Relaxed surfaces of AgCuAl2S4 (I-4)

Miller indices refer to the conventional cell with roughly a = 5.5 Å, c = 10.4 Å. A slab's termination, or an adsorbate's site, needn't be the most stable one. Unless it was free, the lattice is the bulk crystal's, which may come from another functional.

A (101) slab (3 Ag, 6 Al, 3 Cu and 12 S atoms), relaxed in r2SCAN+rVV10 with the first 8 atoms held:
24
Lattice="5.466 0 0 -2.733 5.9006 0 0 0 28.1703" pbc="T T F"
S 1.279 3.904 12.044
Al 0 2.103 12.493
S 1.232 0.28 12.983
Al 2.733 4.42 13.704
S -1.279 2.763 14.227
Ag 2.733 0.837 14.915
S 1.501 4.834 15.56
Cu 0 3.154 16.126
S 4.115 0.425 7.163
S 1.175 2.747 7.945
Al 0.359 4.758 8.218
Al -0.036 1.073 8.81
S -1.367 5.261 9.49
Ag 2.566 3.281 9.945
S 4.222 1.505 10.706
Cu 0.023 5.7 11.267
S 1.291 1.386 16.894
Al 2.745 5.485 17.323
S -1.513 3.649 17.844
Al 2.677 1.917 18.648
S 4.079 0.135 19.019
Ag 0.237 3.811 19.571
Cu 0.197 1.158 20.044
S 1.863 2.314 20.674

A (110) slab (6 Ag, 12 Al, 6 Cu and 24 S atoms), relaxed in r2SCAN+rVV10:
48
Lattice="7.7301 0 0 0 10.4589 0 0 0 25.9951" pbc="T T F"
S 0.844 6.125 7.071
S 4.129 1.336 7.252
Cu 1.416 7.908 8.052
Ag 3.061 5.97 8.707
S 5.542 8.639 8.727
Al 3.945 2.799 8.827
Al 4.147 10.3 8.876
Al 0.271 5.207 8.973
S 1.878 3.587 9.261
S 5.886 4.045 9.366
S 2.043 9.467 9.376
Ag 7.261 10.102 9.547
S 4.122 1.409 10.776
S 0.063 6.604 10.803
Cu 5.797 7.945 10.886
Al 1.945 7.875 11.007
S 3.834 6.603 11.102
Al 5.963 2.718 11.208
S 0.037 1.379 11.273
Cu 2.029 2.523 11.266
Al 3.882 5.243 12.917
Ag 0.089 5.316 12.94
S 1.746 9.073 12.921
S 5.896 9.118 12.882
Al 7.713 0.014 13.078
Ag 3.776 0.086 13.055
S 2.12 3.844 13.074
S 5.699 3.889 13.113
S 3.828 6.608 14.722
Cu 1.836 7.753 14.729
Al 5.632 7.948 14.787
S 0.031 1.374 14.893
Al 1.92 2.645 14.988
Cu 5.798 2.715 15.109
S 3.802 1.374 15.192
S 7.473 6.639 15.219
Ag 4.334 4.873 16.449
S 1.822 4.238 16.619
S 5.709 9.274 16.63
S 1.987 8.816 16.734
Al 3.594 10.436 17.022
Al 7.448 5.071 17.119
Al 7.65 8.029 17.168
Ag 0.804 0.74 17.288
S 6.053 3.409 17.268
Cu 2.449 2.679 17.943
S 7.466 6.566 18.744
S 3.021 0.896 18.924

A (101) slab (3 Ag, 6 Al, 3 Cu and 12 S atoms), relaxed in r2SCAN+rVV10 with the first 8 atoms held:
24
Lattice="5.466 0 0 -2.733 5.9006 0 0 0 28.2455" pbc="T T F"
Ag 2.733 3.369 12.044
S 4.234 1.465 12.689
Cu 0 5.686 13.255
S 1.279 3.904 14.018
Al 0 2.103 14.466
S 1.232 0.28 14.957
Al 2.733 4.42 15.678
S -1.279 2.763 16.201
S -0.962 3.86 7.62
Ag 2.781 5.398 7.906
Cu 3.035 2.723 8.881
S 3.911 0.601 9.212
Al -0.096 4.606 9.522
S 1.191 2.829 10.139
Al -0.004 1.027 10.84
S -1.273 5.29 11.352
Ag 2.709 0.839 16.952
S 1.521 4.837 17.527
Cu -0.089 3.249 18.133
S 1.166 1.427 18.839
Al 2.707 5.423 19.381
Al 3.1 1.766 19.87
S -1.394 3.741 19.971
S 4.012 0.133 20.952

A (102) slab (6 Ag, 12 Al, 6 Cu and 24 S atoms), relaxed in r2SCAN+rVV10 with the first 16 atoms held:
48
Lattice="5.466 0 0 0 15.1293 0 0 0 24.1174" pbc="T T F"
S 1.232 1.731 10.979
Al 0 3.615 11.098
Cu 0 7.397 11.098
S 1.501 9.17 11.099
Ag 0 11.18 11.098
S 1.454 13.225 11.063
Al 0 14.962 11.098
S 1.279 5.465 11.249
S 3.965 7.321 12.868
Ag 2.733 1.64 12.987
S 4.187 3.685 12.952
Al 2.733 5.423 12.987
Al 2.733 9.205 12.987
Cu 2.733 12.987 12.987
S 4.234 14.759 12.988
S 4.012 11.055 13.139
S 1.045 5.672 6.932
S 1.675 2.101 6.975
S 1.539 13.049 7.223
S 1.401 9.315 7.426
Ag 0.459 0.078 7.733
Al 0.495 3.674 7.794
Al 0.355 7.481 7.975
Cu 0.408 11.308 7.973
Cu 2.505 1.713 9.045
Ag 2.523 5.51 9.001
S 3.962 11.29 9.109
Al 2.648 13.185 9.09
S 4.235 3.596 9.21
Al 2.744 9.444 9.227
S 4.059 7.541 9.27
S 3.998 15.032 9.347
S 1.454 5.29 14.846
S 1.4 9.165 14.801
S 1.223 12.874 14.762
Cu 5.37 3.52 14.943
Al 5.465 14.721 14.887
S 1.182 1.585 14.983
Al 5.414 10.947 14.981
Ag 5.111 7.27 15.194
Al 3.137 1.653 16.003
Al 3.104 5.434 16.332
Cu 3.139 9.053 16.273
Ag 3.087 12.626 16.334
S 4.132 14.962 16.677
S 4.054 3.479 16.849
S 4.46 10.746 16.932
S 3.812 7.167 17.335

A (312) slab (7 Ag, 14 Al, 7 Cu and 28 S atoms), relaxed in r2SCAN+rVV10 with the first 24 atoms held:
56
Lattice="6.5028 0 0 -2.6863 14.6401 0 0 0 27.5294" pbc="T T F"
S 2.68 10.984 11.569
S -2.625 14.531 11.643
S 0.812 3.452 11.807
S 1.783 7.389 11.834
Ag 4.205 0.599 12.124
Cu 5.16 4.259 12.124
Al -0.389 7.919 12.124
Al 0.565 11.579 12.124
S 4.977 6.304 13.21
S -0.328 9.85 13.285
S 0.423 13.412 13.448
S 4.08 2.709 13.475
Al 1.908 3.238 13.765
Al 2.862 6.899 13.765
Ag 3.816 10.559 13.765
Cu -1.732 14.219 13.765
S 0.771 1.623 14.851
S 1.97 5.17 14.926
S 2.72 8.731 15.089
S 3.691 12.669 15.116
Al 5.16 2.218 15.406
Ag -0.389 5.878 15.406
Cu 0.565 9.538 15.406
Al 1.519 13.198 15.406
Ag 6.127 0.037 8.079
S 2.794 12.463 8.399
S 0.036 2.289 8.591
Cu 1.13 13.639 9.313
Al 4.593 2.751 9.58
Ag -0.718 10.03 9.635
S 3.132 1.075 9.777
S 4.457 4.82 9.931
S -1.423 7.901 10.144
S -0.467 12.275 10.208
Al 3.766 12.608 10.39
Al 1.032 1.614 10.514
Ag 2.279 5.165 10.851
Cu 3.31 8.908 11.039
S 4.212 0.523 16.532
S 0.557 11.55 16.585
S 4.993 4.004 16.711
S -0.516 8.025 16.761
Ag -1.87 14.595 16.785
Al -1.6 11.857 16.946
Cu 2.819 4.86 17.118
Al 3.764 8.541 17.118
S 1.778 3.1 18.146
Al 0.613 6.704 18.178
S 3.752 10.509 18.186
S 2.812 6.849 18.283
Al 3.064 1.301 18.485
Al -0.407 3.57 18.666
S -0.868 14.098 18.973
Cu 0.041 0.612 19.341
S 4.881 1.92 19.749
S -0.407 5.536 19.689
